Relaxed surfaces of NiZn4Pt4Mg (P21/m)

Miller indices refer to the conventional cell with roughly a = 4.5 Å, b = 5.7 Å, c = 10.9 Å, beta = 90.2°. A slab's termination, or an adsorbate's site, needn't be the most stable one. Unless it was free, the lattice is the bulk crystal's, which may come from another functional.

A (001) slab (2 Mg, 2 Ni, 8 Pt and 8 Zn atoms), relaxed in r2SCAN with the first 4 atoms held:
20
Lattice="4.47 0 0 0 5.7109 0 0 0 23.0453" pbc="T T F"
Zn 4.032 1.428 11.33
Zn 4.036 4.283 11.318
Pt 1.775 2.87 11.358
Pt 1.775 5.696 11.358
Zn 0.538 1.428 7.142
Zn 0.536 4.283 7.135
Pt 2.79 0.002 7.241
Pt 2.79 2.854 7.241
Ni 0.069 0.002 9.261
Zn 2.261 1.428 9.281
Ni 0.069 2.853 9.261
Zn 2.262 4.283 9.261
Mg 1.468 1.428 13.572
Pt 3.693 2.884 13.566
Zn 1.472 4.283 13.637
Pt 3.693 5.682 13.566
Pt 1.21 0.033 15.748
Pt 1.21 2.822 15.748
Zn 3.443 1.428 15.84
Mg 3.444 4.283 16.077

A (001) slab with H added as an adsorbate (1 H, 4 Mg, 4 Ni, 16 Pt and 16 Zn atoms), relaxed in r2SCAN with the first 24 atoms held:
41
Lattice="4.47 5.7109 0 -4.47 5.7109 0 0 0 23.0453" pbc="T T F"
Zn 0.538 1.428 5.892
Zn 0.536 4.283 5.885
Zn 0.538 7.139 5.892
Zn 0.536 9.994 5.885
Pt -1.68 2.854 5.991
Pt -1.68 5.712 5.991
Pt 2.79 5.712 5.991
Pt -1.68 8.565 5.991
Ni 0.069 2.853 8.011
Zn -2.208 4.283 8.011
Zn 2.262 4.283 8.011
Ni -4.401 5.713 8.011
Ni 0.069 5.713 8.011
Zn -2.209 7.139 8.031
Zn 2.261 7.139 8.031
Ni 0.069 8.564 8.011
Zn -0.438 1.428 10.08
Pt 1.775 2.87 10.108
Zn -0.434 4.283 10.068
Pt -2.695 5.696 10.108
Pt 1.775 5.696 10.108
Zn -0.438 7.139 10.08
Pt 1.775 8.581 10.108
Zn -0.434 9.994 10.068
Pt -0.783 2.891 12.316
Pt -0.783 5.675 12.316
Pt 3.705 5.683 12.32
Mg -2.999 7.127 12.322
Mg 1.471 7.151 12.322
Pt -0.765 8.594 12.32
Zn -3.008 4.283 12.433
Zn 1.476 4.283 12.38
Pt 1.242 2.805 14.474
Pt 1.242 5.761 14.474
Zn -0.997 1.425 14.597
Pt -3.23 5.768 14.61
Zn -0.997 7.141 14.597
Pt 1.24 8.509 14.61
Mg -0.953 4.283 14.809
Mg -1.021 9.994 14.807
H -3.058 4.283 15.56

A (001) slab with H added as an adsorbate (1 H, 4 Mg, 4 Ni, 16 Pt and 16 Zn atoms), relaxed in r2SCAN with the first 24 atoms held:
41
Lattice="4.47 5.7109 0 -4.47 5.7109 0 0 0 23.0453" pbc="T T F"
Zn 0.538 1.428 5.892
Zn 0.536 4.283 5.885
Zn 0.538 7.139 5.892
Zn 0.536 9.994 5.885
Pt -1.68 2.854 5.991
Pt -1.68 5.712 5.991
Pt 2.79 5.712 5.991
Pt -1.68 8.565 5.991
Ni 0.069 2.853 8.011
Zn -2.208 4.283 8.011
Zn 2.262 4.283 8.011
Ni -4.401 5.713 8.011
Ni 0.069 5.713 8.011
Zn -2.209 7.139 8.031
Zn 2.261 7.139 8.031
Ni 0.069 8.564 8.011
Zn -0.438 1.428 10.08
Pt 1.775 2.87 10.108
Zn -0.434 4.283 10.068
Pt -2.695 5.696 10.108
Pt 1.775 5.696 10.108
Zn -0.438 7.139 10.08
Pt 1.775 8.581 10.108
Zn -0.434 9.994 10.068
Pt -0.8 5.681 12.314
Pt 3.667 5.678 12.327
Mg -3.019 7.136 12.329
Mg 1.457 7.145 12.32
Pt -0.804 8.594 12.32
Pt -0.755 2.883 12.356
Zn -3.01 4.272 12.378
Zn 1.453 4.284 12.383
Pt -3.334 5.725 14.491
Pt 1.138 5.766 14.499
Pt 1.137 8.541 14.496
Zn -1.1 1.424 14.605
Pt 1.104 2.863 14.565
Zn -1.092 7.117 14.552
Mg -1.109 9.997 14.829
Mg -1.108 4.291 14.862
H 1.881 2.883 15.968

A (001) slab with S added as an adsorbate (4 Mg, 4 Ni, 16 Pt, 1 S and 16 Zn atoms), relaxed in r2SCAN with the first 24 atoms held:
41
Lattice="4.47 5.7109 0 -4.47 5.7109 0 0 0 23.0453" pbc="T T F"
Zn 0.538 1.428 5.892
Zn 0.536 4.283 5.885
Zn 0.538 7.139 5.892
Zn 0.536 9.994 5.885
Pt -1.68 2.854 5.991
Pt -1.68 5.712 5.991
Pt 2.79 5.712 5.991
Pt -1.68 8.565 5.991
Ni 0.069 2.853 8.011
Zn -2.208 4.283 8.011
Zn 2.262 4.283 8.011
Ni -4.401 5.713 8.011
Ni 0.069 5.713 8.011
Zn -2.209 7.139 8.031
Zn 2.261 7.139 8.031
Ni 0.069 8.564 8.011
Zn -0.438 1.428 10.08
Pt 1.775 2.87 10.108
Zn -0.434 4.283 10.068
Pt -2.695 5.696 10.108
Pt 1.775 5.696 10.108
Zn -0.438 7.139 10.08
Pt 1.775 8.581 10.108
Zn -0.434 9.994 10.068
Pt -0.777 2.912 12.32
Pt -0.799 5.7 12.321
Pt 3.693 5.654 12.32
Mg 1.469 7.139 12.314
Pt -0.799 8.577 12.321
Zn -3.012 4.303 12.374
Zn 1.458 4.264 12.374
Mg -3.03 7.139 12.369
Pt 1.198 5.701 14.472
Zn -0.888 7.139 14.543
Pt 1.198 8.577 14.472
Pt 1.037 2.851 14.582
Pt -3.433 5.715 14.582
Zn 3.319 7.139 14.551
Mg -1.11 4.337 14.859
Mg -1.11 9.941 14.859
S -2.489 7.139 16.205

A (001) slab with S added as an adsorbate (4 Mg, 4 Ni, 16 Pt, 1 S and 16 Zn atoms), relaxed in r2SCAN with the first 24 atoms held:
41
Lattice="4.47 5.7109 0 -4.47 5.7109 0 0 0 23.0453" pbc="T T F"
Zn 0.538 1.428 5.892
Zn 0.536 4.283 5.885
Zn 0.538 7.139 5.892
Zn 0.536 9.994 5.885
Pt -1.68 2.854 5.991
Pt -1.68 5.712 5.991
Pt 2.79 5.712 5.991
Pt -1.68 8.565 5.991
Ni 0.069 2.853 8.011
Zn -2.208 4.283 8.011
Zn 2.262 4.283 8.011
Ni -4.401 5.713 8.011
Ni 0.069 5.713 8.011
Zn -2.209 7.139 8.031
Zn 2.261 7.139 8.031
Ni 0.069 8.564 8.011
Zn -0.438 1.428 10.08
Pt 1.775 2.87 10.108
Zn -0.434 4.283 10.068
Pt -2.695 5.696 10.108
Pt 1.775 5.696 10.108
Zn -0.438 7.139 10.08
Pt 1.775 8.581 10.108
Zn -0.434 9.994 10.068
Pt -0.766 2.869 12.32
Pt -0.766 5.697 12.32
Pt 3.672 5.668 12.319
Mg 1.464 7.124 12.315
Mg -3.006 7.153 12.315
Pt -0.798 8.609 12.319
Zn -2.99 4.283 12.374
Zn 1.447 4.283 12.45
Pt -3.312 5.772 14.46
Pt 1.158 8.505 14.46
Zn -1.111 1.421 14.556
Pt 1.06 2.825 14.624
Pt 1.06 5.741 14.624
Zn -1.111 7.145 14.556
Mg -1.165 4.283 14.899
Mg -0.96 9.994 14.858
S 1.629 4.283 16.379
